Relaxed structures: amorphous Sn79Al16W5 oxide

A learned potential made each cell by melting and quenching, and DFT then relaxed it at 0 K.

A cell of the glass, with its volume free (Al6O66Sn27W), relaxed in r2SCAN+rVV10:
100
Lattice="10.7182 0 0 0 10.7182 0 0 0 10.7182" pbc="T T T"
O 4.206 6.245 0.294
Sn 9.722 9.374 0.289
Al 9.039 6.444 0.518
O 5.724 1.205 0.643
O 2.463 10.353 0.734
O 8.458 4.815 0.811
Sn 2.192 6.246 0.843
O 7.049 6.811 0.775
O 7.77 9.839 0.85
Al 1.183 0.935 0.944
O 10.219 0.388 0.962
O 0.076 5.765 1.1
O 4.852 3.715 1.157
O 1.887 2.553 1.305
Al 0.635 3.902 1.324
Sn 4.302 10.667 1.293
O 7.905 2.559 1.502
Sn 5.541 5.59 1.725
O 9.41 7.858 1.655
Sn 6.921 8.393 1.948
Sn 7.207 0.806 2.022
O 2 4.794 2.21
O 1.779 7.659 2.17
O 5.781 10.023 2.494
Sn 3.35 3.325 2.603
O 10.319 3.285 2.609
O 5.203 7.46 2.593
Sn 8.488 4.094 2.743
O 3.797 1.344 2.762
O 1.016 0.73 2.952
Sn 0.097 6.981 2.975
O 6.914 5.186 3.218
O 8.682 0.298 3.315
O 4.425 4.911 3.304
O 9.271 5.851 3.58
O 3.287 9.551 3.578
O 6.148 1.495 3.769
O 7.663 8.293 3.777
Sn 10.18 1.679 3.868
O 10.58 8.704 3.991
O 8.509 2.866 4.432
Sn 4.518 8.036 4.406
Sn 1.427 10.022 4.354
Sn 4.439 0.455 4.512
O 3.099 3.465 4.795
O 0.767 6.128 4.803
Sn 7.753 6.464 4.833
Sn 8.871 9.642 4.843
O 3.277 6.647 5.08
O 10.465 0.164 5.259
O 2.526 0.79 5.32
O 5.82 6.652 5.329
O 0.306 2.84 5.355
Sn 4.463 4.995 5.358
O 5.242 9.56 5.386
Sn 6.874 2.138 5.499
Al 1.996 2.471 5.751
O 6.13 4.005 5.868
O 1.884 8.674 5.897
O 7.785 0.251 6.02
O 8.534 8.021 6.028
O 4.963 1.584 6.149
W 1.446 6.951 6.231
O 8.414 5.209 6.296
Sn 9.7 3.575 6.886
O 7.906 2.556 7.174
O 2.477 5.91 7.28
O 0.038 7.171 7.331
O 2.463 2.446 7.436
O 0.58 4.319 7.672
O 4.876 5.083 7.721
Sn 6.904 4.873 7.848
O 9.941 9.865 7.779
Sn 8.464 0.597 7.929
Sn 3.924 1.09 7.872
O 10.323 1.648 7.858
Sn 8.979 7.972 7.987
O 2.416 10.391 8.144
O 5.447 10.628 8.2
O 7.062 6.962 8.258
O 4.106 7.914 8.379
Al 0.608 0.169 8.536
O 8.753 4.481 8.661
O 7.709 9.453 8.715
Sn 5.84 8.792 8.759
Sn 3.599 5.997 8.955
Sn 1.346 3.147 9.082
O 4.002 2.151 9.522
O 6.514 3.696 9.645
O 8.201 1.317 9.744
Sn 2.683 9.139 9.721
O 1.265 1.3 9.813
O 2.085 7.246 9.833
O 0.638 9.497 9.789
O 9.362 7.59 9.91
O 2.395 4.652 9.962
Sn 8.521 3.208 10.244
Al 5.307 2.716 10.479
O 10.561 3.415 10.511
O 4.64 9.244 10.54

A cell of the glass, with its volume free (Al6O69Sn27W2), relaxed in r2SCAN+rVV10:
104
Lattice="10.8778 0 0 0 10.8778 0 0 0 10.8778" pbc="T T T"
O 3.754 3.032 0.037
O 0.14 9.553 0.233
O 5.18 5.416 0.259
O 7.75 5.992 0.378
Sn 1.229 7.993 0.456
O 6.064 8.227 0.616
O 3.368 8.373 0.608
O 4.469 0.326 0.664
Sn 10.788 0.486 0.73
O 8.796 1.355 0.719
W 0.573 4.248 0.794
O 10.127 7.202 0.811
O 6.681 3.357 0.91
O 9.676 3.975 0.973
W 8.422 7.622 0.961
Sn 2.955 1.484 1.108
O 8.372 9.38 1.459
O 1.289 2.84 1.588
Sn 4.762 4.013 1.63
Sn 4.855 9.559 1.565
Al 8.303 2.948 1.69
O 2.912 4.891 1.703
O 1.691 0.328 2.2
O 1.555 7.819 2.444
O 0.312 5.32 2.559
O 10.085 0.15 2.671
O 4.003 2.411 2.735
O 8.468 7.036 2.79
O 6.307 9.971 2.905
Sn 8.119 10.798 3.03
O 7.82 1.949 3.082
O 8.472 4.281 3.09
Al 9.543 5.646 3.158
Sn 2.189 5.895 3.169
O 5.746 4.703 3.31
O 3.933 7.092 3.414
O 3.952 9.913 3.388
O 0.041 2.653 3.796
Sn 0.679 0.752 3.884
Sn 2.564 8.649 4.063
Sn 7.302 3.574 4.531
O 3.329 4.696 4.587
Sn 5.261 6.205 4.613
O 8.975 9.472 4.634
O 6.475 7.849 4.723
Sn 3.975 2.666 4.773
O 1.626 6.958 4.77
O 7.193 0.306 4.889
O 9.733 6.103 4.865
Sn 5.586 9.81 4.873
O 1.515 10.109 4.948
O 2.17 1.75 5.16
O 5.853 2.491 5.193
Sn 8.503 7.655 5.261
O 10.354 0.868 5.717
Sn 10.703 2.937 5.699
O 3.929 8.696 5.662
O 6.648 5.235 5.769
O 0.865 4.675 5.877
O 8.816 3.598 6.025
Al 0.367 6.456 5.952
O 4.445 0.425 6.128
Sn 8.629 10.783 6.286
O 10.407 7.934 6.41
Sn 2.431 0.291 6.603
Sn 2.786 4.996 6.573
O 4.499 6.265 6.649
O 3.818 3.302 6.721
O 6.637 9.715 6.764
O 1.823 6.693 7.187
O 7.969 7.442 7.194
Al 6.105 5.632 7.534
O 7.672 1.24 7.563
Sn 3.42 8.159 7.569
O 10.673 2.79 7.715
O 2.098 9.631 7.719
Sn 5.702 0.323 7.847
Sn 9.242 4.167 8.046
O 9.065 9.776 7.963
O 2.209 1.669 8.092
O 10.485 5.767 8.223
Sn 9.903 7.935 8.336
O 7.677 5.282 8.4
O 2.383 4.548 8.528
O 4.859 9.306 8.513
Sn 6.991 8.673 8.568
O 5.387 4.371 8.669
Sn 3.78 3.091 8.822
O 5.917 6.971 8.858
O 5.065 1.656 9.027
Al 1.463 6.097 8.986
Al 0.749 1.934 9.095
O 3.175 6.984 9.195
O 0.745 7.769 9.331
O 10.266 0.857 9.522
O 8.285 3.127 9.533
O 6.889 10.527 9.542
Sn 8.316 1.077 9.552
O 8.488 8.082 9.839
O 0.577 3.485 10.032
Sn 6.836 4.568 10.15
Sn 4.669 7.182 10.466
O 1.558 1.138 10.57
O 1.282 5.855 10.828

A cell of the glass, with its volume free (Al4O66Sn27W2), relaxed in r2SCAN+rVV10:
99
Lattice="10.8741 0 0 0 10.8741 0 0 0 10.8741" pbc="T T T"
Al 10.238 5.505 0.092
O 10.689 10.183 0.248
O 2.723 2.927 0.295
O 0.173 2.023 0.401
O 3.842 5.469 0.392
O 2.44 10.548 0.485
O 4.888 7.972 0.737
Sn 3.765 1.248 0.853
O 9.267 4.274 1.008
O 8.347 1.132 1.09
Sn 5.572 6.115 1.357
O 10.216 6.766 1.37
Sn 2.485 4.534 1.542
Sn 2.984 8.594 1.46
O 5.343 2.037 1.557
Sn 0.725 0.468 1.697
O 6.449 4.391 1.91
O 4.484 10.303 1.855
O 8.509 9.61 1.984
Al 8.982 7.889 2.068
O 2.275 6.746 2.28
O 7.626 6.718 2.447
O 2.434 1.371 2.532
O 0.869 4.382 2.584
O 1.468 9.581 2.647
Sn 8.288 4.646 2.761
Sn 8.521 0.687 3.145
O 3.644 3.919 3.092
Sn 0.44 6.28 3.135
O 10.455 0.918 3.198
Sn 5.809 2.953 3.188
O 5.08 6.272 3.286
O 6.517 0.478 3.4
O 7.874 2.692 3.351
O 3.689 8.547 3.417
W 5.313 10.024 3.475
O 10.036 7.934 3.57
O 6.381 8.628 3.654
O 9.784 5.214 3.976
Sn 2.938 2.376 4.245
Al 6.627 6.857 4.207
Sn 3.548 6.786 4.542
Sn 2.199 9.749 4.516
O 7.248 5.102 4.582
O 4.856 2.228 4.716
O 1.593 6.118 4.841
O 4.278 10.457 4.85
O 8.57 10.668 5.027
O 1.949 0.732 5.176
O 7.997 7.355 5.309
Sn 9.326 8.839 5.287
O 0.38 9.392 5.537
O 5.385 7.241 5.559
Sn 8.992 5.599 5.781
O 2.728 8.289 5.798
O 2.327 3.007 6.016
O 3.711 5.409 6.095
O 10.766 4.562 6.468
O 8.995 2.232 6.64
Sn 1.845 4.849 6.649
O 10.058 7.236 6.724
Sn 1.081 8.225 7.042
Sn 2.013 1.147 7.177
Sn 5.256 6.17 7.186
Sn 8.583 0.519 7.305
O 4.001 0.929 7.346
O 8.858 9.438 7.306
O 8.517 4.656 7.441
O 6.628 0.549 7.521
Al 9.944 3.399 7.55
O 0.494 2.252 7.784
O 1.809 10.003 7.755
O 1.755 6.554 7.853
O 5.846 4.573 8.046
O 7.049 7.253 8.202
W 5.169 0.225 8.518
O 2.387 4.263 8.616
Sn 9.078 7.807 8.597
O 4.613 9.4 8.581
O 0.09 8.509 8.849
O 4.376 6.896 8.852
Sn 7.437 5.001 9.144
O 9.008 0.739 9.343
O 2.03 1.034 9.293
O 10.238 3.664 9.392
O 9.25 6.037 9.583
Sn 1.275 2.886 9.708
Sn 2.653 6.154 9.652
Sn 1.296 9.924 9.741
Sn 5.894 8.116 9.77
O 7.476 3.216 9.908
O 4.766 1.177 9.967
O 6.565 10.037 9.967
O 8.482 8.377 10.434
O 6.596 6.278 10.549
O 2.248 8.102 10.47
Sn 9.107 2.513 10.711
O 1.148 5.229 10.765
Sn 8.464 10.301 10.865

A cell of the glass, with its volume free (Al6O67Sn26W2), relaxed in r2SCAN+rVV10:
101
Lattice="10.7212 0 0 0 10.7212 0 0 0 10.7212" pbc="T T T"
O 8.672 6.337 0.1
Sn 6.48 0.878 0.205
O 2.964 7.697 0.28
O 4.607 10.669 0.449
O 7.96 2.182 0.661
O 9.738 4.12 0.841
O 0.978 5.62 0.87
Sn 4.592 8.723 0.942
O 8.937 9.008 1.212
O 6.22 7.518 1.286
O 1.276 9.681 1.295
Al 3.861 1.418 1.377
O 6.668 4.933 1.435
O 5.534 2.076 1.654
Sn 1.242 3.622 1.688
Sn 1.663 7.488 1.826
O 10.354 1.885 1.876
O 3.199 4.154 1.876
O 2.227 1.674 1.979
O 6.873 10.519 2.016
Sn 8.205 3.699 2.103
Sn 0.792 0.437 2.615
O 3.556 8.489 2.631
W 8.247 9.491 2.689
O 10.655 7.564 2.858
Sn 6.849 6.304 2.973
O 4.238 0.405 3.054
O 7.829 2.253 3.519
O 0.62 4.045 3.503
O 8.367 5.153 3.459
O 2.191 6.297 3.503
O 9.605 10.476 3.469
Sn 5.946 1.391 3.565
O 7.675 8.034 3.591
Sn 3.595 4.623 3.708
O 5.059 6.159 3.791
O 1.539 9.737 3.863
O 5.219 3.207 4.251
Sn 3.504 9.731 4.276
O 0.61 1.232 4.543
Sn 0.445 6.802 4.595
O 7.274 10.651 4.589
O 2.709 2.932 4.798
Al 0.886 3.017 4.902
Sn 8.884 1.268 4.992
O 4.857 8.72 5.311
O 5.078 0.793 5.47
O 9.812 2.95 5.531
Al 0.696 10.286 5.465
O 3.868 5.031 5.7
O 0.118 8.595 5.719
O 6.891 6.556 5.832
Sn 4.958 6.795 5.806
Sn 4.286 2.592 6.003
O 9.949 6.175 6.053
O 1.893 6.883 6.095
O 2.433 10.191 6.086
Al 6.442 10.542 6.274
O 9.905 0.223 6.369
O 1.095 4.185 6.38
O 7.442 1.388 6.683
Sn 2.531 5.325 7.21
Sn 8.296 6.438 7.182
O 5.395 3.606 7.343
O 8.354 4.408 7.337
O 7.654 9.459 7.27
Sn 10.204 3.535 7.409
Sn 0.685 7.741 7.507
O 3.476 1.553 7.579
O 4.137 6.65 7.648
O 5.322 9.976 7.65
Sn 3.379 10.268 7.842
O 0.624 1.999 7.946
Sn 7.145 2.931 8.017
Sn 9.031 10.691 8.22
O 10.664 9.429 8.319
O 3.046 3.959 8.55
O 9.797 6.931 8.519
O 2.453 8.604 8.508
O 8.905 2.123 8.705
O 7.067 7.23 8.69
Al 6.455 8.985 8.685
O 1.691 6.316 8.788
Sn 2.204 2.192 9.09
O 10.365 4.546 9.16
O 5.923 1.949 9.318
Al 3.515 7.192 9.306
O 2.302 0.205 9.496
O 6.755 4.37 9.519
Sn 4.79 3.785 9.588
O 5.027 8.366 9.693
O 7.361 10.244 9.674
O 10.029 0.281 10.098
O 4.589 5.752 10.104
Sn 0.847 9.643 10.093
W 10.337 5.989 10.281
Sn 6.594 6.184 10.425
O 1.009 2.831 10.547
Sn 9.821 2.215 10.627
O 3.656 2.436 10.55
O 0.315 7.735 10.609

A cell of the glass, with its volume free (Al6O66Sn27W), relaxed in r2SCAN+rVV10:
100
Lattice="10.8031 0 0 0 10.8031 0 0 0 10.8031" pbc="T T T"
O 3.148 4.149 0.02
O 5.823 5.242 0.069
Sn 0.102 6.475 0.284
O 8.736 0.172 0.356
O 9.57 5.022 0.741
Sn 8.802 9.027 0.694
Sn 6.786 1.286 0.829
O 5.291 2.694 0.774
O 2.092 6.48 0.797
O 2.787 1.49 0.98
O 2.766 9.69 0.965
Al 3.197 7.936 1.076
O 8.001 7.278 1.274
O 10.739 8.868 1.28
O 10.639 2.116 1.396
O 4.992 7.82 1.467
O 5.451 10.736 1.641
Sn 3.323 3.333 1.841
O 7.543 4.351 1.827
Sn 9.266 3.143 2.302
Sn 3.537 0.233 2.397
O 10.782 6.499 2.394
O 7.747 1.733 2.456
O 7.799 9.66 2.558
O 1.64 4.063 2.662
O 4.305 4.833 2.697
Sn 8.714 6.14 2.711
Al 6.039 4.651 2.803
O 2.447 7.845 2.82
Sn 5.917 9.013 2.769
Sn 0.828 9.159 3.037
Sn 1.834 5.936 3.152
O 4.021 2.022 3.298
O 6.685 6.154 3.422
O 2.015 10.636 3.716
O 9.355 4.538 3.773
O 4.282 9.719 3.773
Sn 8.343 0.411 3.857
O 10.049 10.076 3.915
O 6.454 3.593 4.217
O 9.305 2.107 4.322
O 8.694 7.187 4.42
O 6.279 0.52 4.5
O 0.352 7.886 4.603
O 6.382 8.448 4.663
Sn 5.229 2.218 4.978
O 2.236 5.998 5.16
Al 3.218 10.144 5.236
Sn 8.414 3.568 5.42
Sn 6.886 6.594 5.401
Sn 9.409 8.725 5.398
O 8.262 10.32 5.682
O 3.857 0.931 5.89
Sn 6.248 9.907 5.99
O 5.075 6.301 6.051
O 1.867 9.44 6.153
O 4.071 3.333 6.277
Sn 1.27 7.476 6.311
O 7.08 2.298 6.365
O 7.898 5.205 6.382
O 4.383 9.294 6.439
Sn 3.578 5.261 6.678
O 10.005 3.486 6.768
O 7.969 7.883 6.794
O 1.425 1.358 7.063
Al 3.022 2.052 7.103
O 10.672 6.243 7.13
O 10.407 8.907 7.207
O 1.856 4.187 7.275
O 2.738 6.999 7.559
Sn 0.686 10.519 7.737
O 6.632 10.664 7.729
W 0.189 4.273 8.06
Sn 7.453 1.709 8.229
Sn 8.993 6.859 8.189
Sn 3.79 8.561 8.266
O 9.308 1.08 8.486
O 5.724 8.238 8.594
O 3.991 5.047 8.676
O 3.578 1.958 8.847
O 2.101 9.509 8.792
O 6.629 3.48 8.919
O 9.373 4.97 8.893
O 0.275 3.044 9.331
Al 6.119 9.963 9.29
O 7.462 6.396 9.395
O 1.079 5.632 9.462
O 4.384 10.112 9.564
O 0.751 0.413 9.765
O 6.418 0.881 9.78
Sn 4.769 3.506 9.758
O 9.815 7.767 9.911
Al 2.809 5.706 9.983
Sn 2.75 0.295 10.119
O 3.754 7.338 10.121
Sn 10.028 1.559 10.369
Sn 7.809 4.636 10.415
Sn 5.928 7.226 10.422
O 6.966 9.049 10.568
O 8.307 2.679 10.744

A cell of the glass, with its volume free (Al4O66Sn27W2), relaxed in r2SCAN+rVV10:
99
Lattice="10.6538 0 0 0 10.6538 0 0 0 10.6538" pbc="T T T"
O 8.148 1.633 0.147
O 1.244 10.084 0.063
W 4.957 10.189 0.264
O 6.179 3.965 0.421
O 5.131 1.357 1.134
Sn 3.33 5.297 1.139
Sn 6.97 5.791 1.083
Al 8.918 0.237 1.181
O 2.047 1.962 1.178
O 5.06 6.507 1.263
Sn 0.134 3.209 1.385
Al 3.721 2.41 1.548
Sn 6.947 2.444 1.519
O 7.826 7.504 1.538
O 5.577 9.284 1.752
O 8.747 3.531 1.882
O 1.566 4.62 1.875
O 10.248 1.25 2.027
O 9.707 9.48 2
Sn 1.086 9.671 2.017
O 3.171 9.593 2.204
O 4.259 3.965 2.317
O 7.583 0.631 2.36
Sn 9.487 7.521 2.506
O 0.831 7.736 2.553
Sn 4.428 7.912 2.7
O 3.098 6.44 2.876
O 7.318 5.192 3.013
O 9.975 5.652 3.103
O 3.59 1.846 3.32
O 6.244 2.613 3.469
O 0.096 3.41 3.546
Al 8.953 4.181 3.581
Sn 1.319 5.622 3.634
O 1.365 0.145 3.684
Sn 3.419 0.031 4.017
Sn 10.498 1.494 4.106
Sn 4.492 3.514 4.234
O 5.82 7.657 4.155
Sn 7.176 0.924 4.311
O 8.712 7.626 4.432
O 5.455 10.43 4.504
O 8.656 2.47 4.616
O 9.118 0.04 4.667
Sn 7.116 6.21 4.709
O 3.477 8.64 4.71
O 2.553 4.396 4.828
O 5.403 5.041 5.212
O 8.423 4.798 5.316
O 0.962 6.672 5.264
Sn 9.318 9.012 5.723
O 0.92 1.932 5.84
Sn 5.418 8.778 5.84
O 0.671 9.399 5.782
O 3.964 2.553 5.911
O 6.477 1.84 6.021
O 3.327 0.107 6.056
O 7.364 9.346 6.147
Sn 2.101 7.913 6.233
Sn 7.887 3.215 6.509
O 6.625 6.82 6.613
Sn 2.312 3.522 6.673
Sn 1.528 0.319 6.883
Al 5.18 5.6 6.939
O 4.136 7.364 6.889
Sn 4.792 1.219 7.164
O 5.373 9.969 7.53
O 3.875 4.519 7.597
O 6.661 4.496 7.646
O 8.126 0.776 7.736
O 9.403 8.831 7.712
O 9.205 3.204 7.917
O 1.863 6.741 7.92
O 2.595 1.809 8.019
O 1.097 4.292 8.027
O 9.625 5.991 7.972
O 1.994 9.232 7.972
Sn 7.442 9.694 8.285
Sn 7.647 6.244 8.433
O 0.316 0.53 8.457
O 5.572 2.126 8.701
W 0.445 5.743 9.022
O 5.246 6.01 8.953
Sn 3.585 7.242 8.956
Sn 9.221 1.633 9.119
O 7.098 7.989 9.103
Sn 0.102 9.229 9.215
Sn 5.085 3.921 9.27
Sn 1.858 1.312 9.942
O 0.154 7.414 9.919
O 3.636 0.442 9.98
O 6.424 10.395 10.001
O 9.189 10.218 10.094
O 0.132 2.329 10.192
O 8.051 5.474 10.154
O 2.499 6.196 10.246
O 4.265 8.627 10.166
O 0.015 4.815 10.452
O 3.581 3.582 10.572
